Relaxed structures: P-4m2 HgCdTe2(100) [zincblende (110)] on I4/mmm Ba2ZnN2(110)

4 cells of HgCdTe2(100) on 3 of Ba2ZnN2(110), with [02-1] along [3-3-1]; the film is strained by −1.5% and −4.6% in the plane and +2.9% along its normal. The learned potential PET-MAD placed the film on the substrate, for up to three pairs of terminations. DFT then relaxed up to 6 Å on each side of the interface, with the rest of the substrate held and the rest of the film rigid, and the same atoms of each slab alone.

The interface (48 Ba, 20 Cd, 20 Hg, 48 N, 40 Te and 24 Zn atoms), relaxed in r2SCAN+rVV10:
200
Lattice="-8.7945 -6.4571 0 8.7945 -6.4571 0 0 0 60.48" pbc="T T F"
Ba 0 -10.822 7.875
Ba -2.93 -8.548 7.875
Ba 2.933 -8.548 7.875
Zn -5.873 -6.461 7.902
Zn -0.01 -6.461 7.902
Zn 5.853 -6.461 7.902
Ba -2.931 -4.365 7.875
Ba 2.932 -4.365 7.875
Ba 0.001 -2.091 7.875
N -5.887 -8.277 8.018
N -0.024 -8.277 8.018
N 5.839 -8.277 8.018
N -5.868 -4.646 8.015
N -0.005 -4.646 8.015
N 5.858 -4.646 8.015
N -0.006 -11.095 10.692
N -2.942 -8.276 10.692
N 2.921 -8.276 10.692
Zn -2.937 -6.457 10.698
Zn 2.926 -6.457 10.698
Zn 8.789 -6.457 10.698
N -2.938 -4.638 10.692
N 2.925 -4.638 10.692
N -0.011 -1.819 10.692
Ba -5.866 -8.456 10.789
Ba -0.003 -8.456 10.789
Ba 5.86 -8.456 10.789
Ba -5.864 -4.455 10.787
Ba -0.001 -4.455 10.787
Ba 5.862 -4.455 10.787
Ba 0 -10.908 13.705
Ba -2.931 -8.463 13.705
Ba 2.932 -8.463 13.705
N -5.863 -8.281 13.705
N 0 -8.281 13.705
N 5.863 -8.281 13.705
Zn -5.863 -6.457 13.705
Zn 0 -6.457 13.705
Zn 5.863 -6.457 13.705
N -5.863 -4.633 13.705
N 0 -4.633 13.705
N 5.863 -4.633 13.705
Ba -2.931 -4.451 13.705
Ba 2.932 -4.451 13.705
Ba 0 -2.006 13.705
N 0 -11.09 16.637
Ba -5.863 -8.463 16.637
Ba 0 -8.463 16.637
Ba 5.863 -8.463 16.637
N -2.931 -8.281 16.637
N 2.932 -8.281 16.637
Zn -2.932 -6.457 16.637
Zn 2.932 -6.457 16.637
N -2.931 -4.633 16.637
N 2.932 -4.633 16.637
Ba -5.863 -4.451 16.637
Ba 0 -4.451 16.637
Ba 5.863 -4.451 16.637
N 0 -1.824 16.637
Zn 0 0 16.637
Ba 0 -10.908 19.568
Ba -2.931 -8.463 19.568
Ba 2.932 -8.463 19.568
N -5.863 -8.281 19.568
N 0 -8.281 19.568
N 5.863 -8.281 19.568
Zn -5.863 -6.457 19.568
Zn 0 -6.457 19.568
Zn 5.863 -6.457 19.568
N -5.863 -4.633 19.568
N 0 -4.633 19.568
N 5.863 -4.633 19.568
Ba -2.931 -4.451 19.568
Ba 2.932 -4.451 19.568
Ba 0 -2.006 19.568
N 0 -11.09 22.5
Ba -5.863 -8.463 22.5
Ba 0 -8.463 22.5
Ba 5.863 -8.463 22.5
N -2.931 -8.281 22.5
N 2.932 -8.281 22.5
Zn -2.932 -6.457 22.5
Zn 2.932 -6.457 22.5
N -2.931 -4.633 22.5
N 2.932 -4.633 22.5
Ba -5.863 -4.451 22.5
Ba 0 -4.451 22.5
Ba 5.863 -4.451 22.5
N 0 -1.824 22.5
Zn 0 0 22.5
Ba -2.917 -4.435 25.322
Ba 2.922 -4.437 25.324
Ba 0.002 -10.842 25.428
N -5.875 -4.564 25.389
N 0.005 -4.583 25.401
N 5.885 -4.561 25.389
Ba -2.938 -8.431 25.508
Ba 2.942 -8.433 25.505
N -5.863 -8.2 25.546
N 5.86 -8.197 25.547
Zn -5.869 -6.387 25.458
Zn 5.872 -6.383 25.459
Ba 0.002 -1.978 25.462
Zn 0.003 -6.404 25.567
N 0.002 -8.202 25.82
N -2.953 -4.85 27.87
N 2.981 -4.854 27.871
N 0.012 -11.142 28.053
Zn -3 -6.594 28.335
Zn 3.011 -6.598 28.338
Ba -5.808 -4.57 28.33
Ba 5.816 -4.565 28.331
Ba -2.829 -2.287 28.328
Ba 2.83 -2.293 28.328
Zn 0.006 -0.021 28.328
Ba -0.001 -4.616 28.38
N 0 -1.907 28.464
Ba 0.01 -8.695 28.666
N -3.154 -8.425 28.666
N 3.147 -8.431 28.67
Cd -0.004 -1.551 30.728
Cd -3.684 -8.014 30.835
Cd 3.678 -8.019 30.839
Te -6.338 -6.593 31.099
Te 6.335 -6.589 31.103
Te -2.067 -5.727 31.144
Te 2.059 -5.736 31.149
Cd -0.01 -7.129 32.31
Te -4.223 -9.339 33.322
Te 4.246 -9.339 33.323
Hg -6.437 -4.913 33.315
Hg 6.476 -4.905 33.315
Te 0.01 -2.777 33.348
Te 0.014 -9.632 33.437
Hg -2.213 -4.421 33.653
Hg 2.241 -4.419 33.653
Cd -4.393 -7.929 35.783
Cd 0.004 -7.929 35.783
Cd 4.401 -7.929 35.783
Te -6.593 -6.223 35.788
Te -2.195 -6.223 35.788
Te 2.202 -6.223 35.788
Te 6.599 -6.223 35.788
Cd 0.004 -1.472 35.783
Hg -2.192 -11.161 38.158
Hg 2.205 -11.161 38.158
Te -4.392 -9.42 38.154
Te 0.006 -9.42 38.154
Te 4.403 -9.42 38.154
Hg -2.192 -4.704 38.158
Hg 2.205 -4.704 38.158
Te 0.006 -2.963 38.154
Cd -4.393 -7.929 40.524
Cd 0.004 -7.929 40.524
Cd 4.401 -7.929 40.524
Te -6.593 -6.223 40.529
Te -2.195 -6.223 40.529
Te 2.202 -6.223 40.529
Te 6.599 -6.223 40.529
Cd 0.004 -1.472 40.524
Hg -2.192 -11.161 42.898
Hg 2.205 -11.161 42.898
Te -4.392 -9.42 42.895
Te 0.006 -9.42 42.895
Te 4.403 -9.42 42.895
Hg -2.192 -4.704 42.898
Hg 2.205 -4.704 42.898
Te 0.006 -2.963 42.895
Cd -4.393 -7.929 45.264
Cd 0.004 -7.929 45.264
Cd 4.401 -7.929 45.264
Te -6.593 -6.223 45.269
Te -2.195 -6.223 45.269
Te 2.202 -6.223 45.269
Te 6.599 -6.223 45.269
Cd 0.004 -1.472 45.264
Hg -2.192 -11.161 47.639
Hg 2.205 -11.161 47.639
Te -4.392 -9.42 47.635
Te 0.006 -9.42 47.635
Te 4.403 -9.42 47.635
Hg -2.192 -4.704 47.639
Hg 2.205 -4.704 47.639
Te 0.006 -2.963 47.635
Te -6.599 -6.288 49.952
Te -2.202 -6.288 49.952
Te 2.196 -6.288 49.952
Te 6.593 -6.288 49.952
Cd -4.4 -8.032 50.099
Cd -0.003 -8.032 50.099
Cd 4.395 -8.032 50.099
Cd -0.003 -1.575 50.099
Hg -2.199 -10.678 51.751
Hg 2.198 -10.678 51.751
Hg -2.199 -4.221 51.751
Hg 2.198 -4.221 51.751
Te -4.398 -9.258 52.63
Te -0.001 -9.258 52.63
Te 4.397 -9.258 52.63
Te -0.001 -2.801 52.63

The strained slab of P-4m2 HgCdTe2(100) [zincblende (110)] alone (20 Cd, 20 Hg and 40 Te atoms), relaxed in r2SCAN+rVV10:
80
Lattice="-8.7945 -6.4571 0 8.7945 -6.4571 0 0 0 35.84" pbc="T T F"
Te -6.597 -6.075 7.006
Te -2.2 -6.075 7.006
Te 2.198 -6.076 7.006
Te 6.595 -6.075 7.006
Cd -4.399 -7.47 7.898
Cd -0.002 -7.47 7.898
Cd 4.395 -7.47 7.898
Cd -0.002 -1.013 7.898
Hg -6.588 -4.859 9.504
Hg -2.19 -4.859 9.504
Hg 2.207 -4.859 9.504
Hg 6.604 -4.859 9.504
Te -4.39 -9.52 9.716
Te 0.007 -9.52 9.716
Te 4.404 -9.52 9.716
Te 0.007 -3.063 9.716
Cd -4.388 -7.919 12
Cd 0.009 -7.919 12
Cd 4.406 -7.919 12
Te -6.588 -6.213 12.005
Te -2.191 -6.213 12.005
Te 2.207 -6.213 12.005
Te 6.604 -6.213 12.005
Cd 0.009 -1.462 12
Hg -2.187 -11.151 14.375
Hg 2.21 -11.151 14.375
Te -4.387 -9.41 14.371
Te 0.01 -9.41 14.371
Te 4.407 -9.41 14.371
Hg -2.187 -4.694 14.375
Hg 2.21 -4.694 14.375
Te 0.01 -2.953 14.371
Cd -4.388 -7.919 16.74
Cd 0.009 -7.919 16.74
Cd 4.406 -7.919 16.74
Te -6.588 -6.213 16.745
Te -2.191 -6.213 16.745
Te 2.207 -6.213 16.745
Te 6.604 -6.213 16.745
Cd 0.009 -1.462 16.74
Hg -2.187 -11.151 19.115
Hg 2.21 -11.151 19.115
Te -4.387 -9.41 19.111
Te 0.01 -9.41 19.111
Te 4.407 -9.41 19.111
Hg -2.187 -4.694 19.115
Hg 2.21 -4.694 19.115
Te 0.01 -2.953 19.111
Cd -4.388 -7.919 21.481
Cd 0.009 -7.919 21.481
Cd 4.406 -7.919 21.481
Te -6.588 -6.213 21.486
Te -2.191 -6.213 21.486
Te 2.207 -6.213 21.486
Te 6.604 -6.213 21.486
Cd 0.009 -1.462 21.481
Hg -2.187 -11.151 23.856
Hg 2.21 -11.151 23.856
Te -4.387 -9.41 23.852
Te 0.01 -9.41 23.852
Te 4.407 -9.41 23.852
Hg -2.187 -4.694 23.856
Hg 2.21 -4.694 23.856
Te 0.01 -2.953 23.852
Te -6.594 -6.277 26.169
Te -2.197 -6.278 26.169
Te 2.2 -6.278 26.169
Te 6.598 -6.278 26.169
Cd -4.395 -8.021 26.316
Cd 0.002 -8.022 26.316
Cd 4.399 -8.022 26.316
Cd 0.002 -1.564 26.316
Hg -2.195 -10.667 27.968
Hg 2.202 -10.667 27.968
Hg -2.195 -4.21 27.968
Hg 2.202 -4.21 27.968
Te -4.393 -9.248 28.847
Te 0.004 -9.248 28.847
Te 4.401 -9.248 28.847
Te 0.004 -2.791 28.847

The interface (48 Ba, 20 Cd, 20 Hg, 48 N, 40 Te and 24 Zn atoms), relaxed in r2SCAN+rVV10:
200
Lattice="-8.7945 -6.4571 0 8.7945 -6.4571 0 0 0 60.48" pbc="T T F"
Ba 0 -10.822 7.787
Ba -2.93 -8.548 7.787
Ba 2.933 -8.548 7.787
Zn -5.873 -6.461 7.814
Zn -0.01 -6.461 7.814
Zn 5.853 -6.461 7.814
Ba -2.931 -4.365 7.787
Ba 2.932 -4.365 7.787
Ba 0.001 -2.091 7.787
N -5.887 -8.277 7.93
N -0.024 -8.277 7.93
N 5.839 -8.277 7.93
N -5.868 -4.646 7.927
N -0.005 -4.646 7.927
N 5.858 -4.646 7.927
N -0.006 -11.095 10.604
N -2.942 -8.276 10.605
N 2.921 -8.276 10.605
Zn -2.937 -6.457 10.611
Zn 2.926 -6.457 10.611
Zn 8.789 -6.457 10.611
N -2.938 -4.638 10.604
N 2.925 -4.638 10.604
N -0.011 -1.819 10.605
Ba -5.866 -8.456 10.701
Ba -0.003 -8.456 10.701
Ba 5.86 -8.456 10.701
Ba -5.864 -4.455 10.699
Ba -0.001 -4.455 10.699
Ba 5.862 -4.455 10.699
Ba 0 -10.908 13.618
Ba -2.931 -8.463 13.618
Ba 2.932 -8.463 13.618
N -5.863 -8.281 13.618
N 0 -8.281 13.618
N 5.863 -8.281 13.618
Zn -5.863 -6.457 13.618
Zn 0 -6.457 13.618
Zn 5.863 -6.457 13.618
N -5.863 -4.633 13.618
N 0 -4.633 13.618
N 5.863 -4.633 13.618
Ba -2.931 -4.451 13.618
Ba 2.932 -4.451 13.618
Ba 0 -2.006 13.618
N 0 -11.09 16.549
Ba -5.863 -8.463 16.549
Ba 0 -8.463 16.549
Ba 5.863 -8.463 16.549
N -2.931 -8.281 16.549
N 2.932 -8.281 16.549
Zn -2.932 -6.457 16.549
Zn 2.932 -6.457 16.549
N -2.931 -4.633 16.549
N 2.932 -4.633 16.549
Ba -5.863 -4.451 16.549
Ba 0 -4.451 16.549
Ba 5.863 -4.451 16.549
N 0 -1.824 16.549
Zn 0 0 16.549
Ba 0 -10.908 19.481
Ba -2.931 -8.463 19.481
Ba 2.932 -8.463 19.481
N -5.863 -8.281 19.481
N 0 -8.281 19.481
N 5.863 -8.281 19.481
Zn -5.863 -6.457 19.481
Zn 0 -6.457 19.481
Zn 5.863 -6.457 19.481
N -5.863 -4.633 19.481
N 0 -4.633 19.481
N 5.863 -4.633 19.481
Ba -2.931 -4.451 19.481
Ba 2.932 -4.451 19.481
Ba 0 -2.006 19.481
N 0 -11.09 22.412
Ba -5.863 -8.463 22.412
Ba 0 -8.463 22.412
Ba 5.863 -8.463 22.412
N -2.931 -8.281 22.412
N 2.932 -8.281 22.412
Zn -2.932 -6.457 22.412
Zn 2.932 -6.457 22.412
N -2.931 -4.633 22.412
N 2.932 -4.633 22.412
Ba -5.863 -4.451 22.412
Ba 0 -4.451 22.412
Ba 5.863 -4.451 22.412
N 0 -1.824 22.412
Zn 0 0 22.412
Ba 0.001 -10.887 25.305
N -5.867 -4.598 25.347
N 0.007 -4.597 25.346
N 5.864 -4.642 25.284
Ba -2.929 -4.478 25.258
Ba 2.935 -4.43 25.306
Ba -2.93 -8.464 25.362
Ba 2.926 -8.454 25.39
Zn 5.864 -6.454 25.358
Zn -5.889 -6.423 25.423
Zn 0.028 -6.422 25.423
Ba 0.009 -1.996 25.391
N 5.862 -8.268 25.456
N -5.936 -8.232 25.543
N 0.076 -8.231 25.544
N 0.007 -11.19 27.942
N -2.928 -4.767 27.889
N 2.928 -4.735 27.943
N -2.93 -8.426 28.066
Zn -2.929 -6.588 28.092
Ba 5.867 -4.519 28.207
Ba -2.93 -2.223 28.223
Zn 2.948 -6.504 28.294
Ba -5.816 -4.575 28.254
Ba -0.043 -4.573 28.255
Zn -0.012 -0.045 28.292
Ba -5.771 -8.669 28.423
Ba -0.085 -8.667 28.421
N 3 -8.376 28.471
N -0.066 -1.917 28.469
Hg 3.349 -8.312 30.685
Hg -0.421 -1.847 30.685
Te 5.86 -6.61 31.013
Te -7.243 -6.155 31.101
Te 1.381 -6.155 31.1
Te -2.939 -6.028 31.149
Hg -5.054 -7.51 32.086
Hg -0.814 -7.504 32.075
Te 3.625 -9.338 33.326
Cd 5.859 -5.115 33.277
Te -0.709 -2.879 33.325
Cd 1.589 -11.197 33.501
Cd 1.324 -4.74 33.502
Cd -2.939 -4.581 33.549
Te -0.808 -9.733 33.624
Te 3.726 -3.283 33.63
Hg -5.133 -8.006 35.848
Hg -0.735 -8.006 35.848
Hg 3.662 -8.006 35.848
Te -7.332 -6.265 35.845
Te -2.935 -6.265 35.845
Te 1.462 -6.265 35.845
Te 5.859 -6.265 35.845
Hg -0.735 -1.549 35.848
Cd 1.461 -11.231 38.214
Te -0.739 -9.526 38.219
Te 3.658 -9.526 38.219
Cd -2.937 -4.774 38.214
Cd 1.461 -4.774 38.214
Cd 5.858 -4.774 38.214
Te -0.739 -3.068 38.219
Te 3.658 -3.068 38.219
Hg -5.133 -8.006 40.589
Hg -0.735 -8.006 40.589
Hg 3.662 -8.006 40.589
Te -7.332 -6.265 40.585
Te -2.935 -6.265 40.585
Te 1.462 -6.265 40.585
Te 5.859 -6.265 40.585
Hg -0.735 -1.549 40.589
Cd 1.461 -11.231 42.955
Te -0.739 -9.526 42.96
Te 3.658 -9.526 42.96
Cd -2.937 -4.774 42.955
Cd 1.461 -4.774 42.955
Cd 5.858 -4.774 42.955
Te -0.739 -3.068 42.96
Te 3.658 -3.068 42.96
Hg -5.133 -8.006 45.329
Hg -0.735 -8.006 45.329
Hg 3.662 -8.006 45.329
Te -7.332 -6.265 45.326
Te -2.935 -6.265 45.326
Te 1.462 -6.265 45.326
Te 5.859 -6.265 45.326
Hg -0.735 -1.549 45.329
Cd 1.461 -11.231 47.695
Te -0.739 -9.526 47.7
Te 3.658 -9.526 47.7
Cd -2.937 -4.774 47.695
Cd 1.461 -4.774 47.695
Cd 5.858 -4.774 47.695
Te -0.739 -3.068 47.7
Te 3.658 -3.068 47.7
Te -7.335 -6.365 49.983
Te -2.938 -6.365 49.983
Te 1.459 -6.365 49.983
Te 5.856 -6.365 49.983
Hg -5.132 -8.164 50.191
Hg -0.735 -8.164 50.191
Hg 3.662 -8.164 50.191
Hg -0.735 -1.707 50.191
Cd 1.443 -10.775 51.809
Cd -2.954 -4.318 51.809
Cd 1.443 -4.318 51.809
Cd 5.841 -4.318 51.809
Te -0.753 -9.362 52.707
Te 3.645 -9.362 52.707
Te -0.753 -2.905 52.707
Te 3.645 -2.905 52.707

The strained slab of P-4m2 HgCdTe2(100) [zincblende (110)] alone (20 Cd, 20 Hg and 40 Te atoms), relaxed in r2SCAN+rVV10:
80
Lattice="-8.7945 -6.4571 0 8.7945 -6.4571 0 0 0 35.84" pbc="T T F"
Te -7.337 -6.11 7.009
Te -2.94 -6.11 7.009
Te 1.457 -6.11 7.009
Te 5.854 -6.11 7.009
Hg -5.139 -7.499 7.901
Hg -0.741 -7.499 7.901
Hg 3.656 -7.499 7.901
Hg -0.742 -1.042 7.901
Cd 1.456 -11.311 9.504
Cd -2.942 -4.854 9.504
Cd 1.455 -4.854 9.504
Cd 5.853 -4.854 9.504
Te -0.743 -9.568 9.694
Te 3.655 -9.568 9.694
Te -0.743 -3.111 9.694
Te 3.655 -3.111 9.694
Hg -5.133 -7.976 11.989
Hg -0.735 -7.976 11.989
Hg 3.662 -7.976 11.989
Te -7.332 -6.235 11.985
Te -2.935 -6.235 11.985
Te 1.462 -6.235 11.985
Te 5.86 -6.235 11.985
Hg -0.735 -1.519 11.989
Cd 1.461 -11.201 14.355
Te -0.739 -9.495 14.36
Te 3.659 -9.495 14.36
Cd -2.936 -4.744 14.355
Cd 1.461 -4.744 14.355
Cd 5.858 -4.744 14.355
Te -0.739 -3.038 14.36
Te 3.659 -3.038 14.36
Hg -5.133 -7.976 16.73
Hg -0.735 -7.976 16.73
Hg 3.662 -7.976 16.73
Te -7.332 -6.235 16.726
Te -2.935 -6.235 16.726
Te 1.462 -6.235 16.726
Te 5.86 -6.235 16.726
Hg -0.735 -1.519 16.73
Cd 1.461 -11.201 19.095
Te -0.739 -9.495 19.1
Te 3.659 -9.495 19.1
Cd -2.936 -4.744 19.095
Cd 1.461 -4.744 19.095
Cd 5.858 -4.744 19.095
Te -0.739 -3.038 19.1
Te 3.659 -3.038 19.1
Hg -5.133 -7.976 21.47
Hg -0.735 -7.976 21.47
Hg 3.662 -7.976 21.47
Te -7.332 -6.235 21.467
Te -2.935 -6.235 21.467
Te 1.462 -6.235 21.467
Te 5.86 -6.235 21.467
Hg -0.735 -1.519 21.47
Cd 1.461 -11.201 23.836
Te -0.739 -9.495 23.841
Te 3.659 -9.495 23.841
Cd -2.936 -4.744 23.836
Cd 1.461 -4.744 23.836
Cd 5.858 -4.744 23.836
Te -0.739 -3.038 23.841
Te 3.659 -3.038 23.841
Te -7.335 -6.335 26.123
Te -2.938 -6.335 26.123
Te 1.459 -6.335 26.123
Te 5.856 -6.335 26.123
Hg -5.132 -8.134 26.332
Hg -0.735 -8.134 26.332
Hg 3.662 -8.134 26.332
Hg -0.735 -1.677 26.332
Cd 1.443 -10.745 27.95
Cd -2.954 -4.287 27.95
Cd 1.443 -4.287 27.95
Cd 5.841 -4.287 27.95
Te -0.752 -9.331 28.848
Te 3.645 -9.331 28.848
Te -0.752 -2.874 28.848
Te 3.645 -2.874 28.848
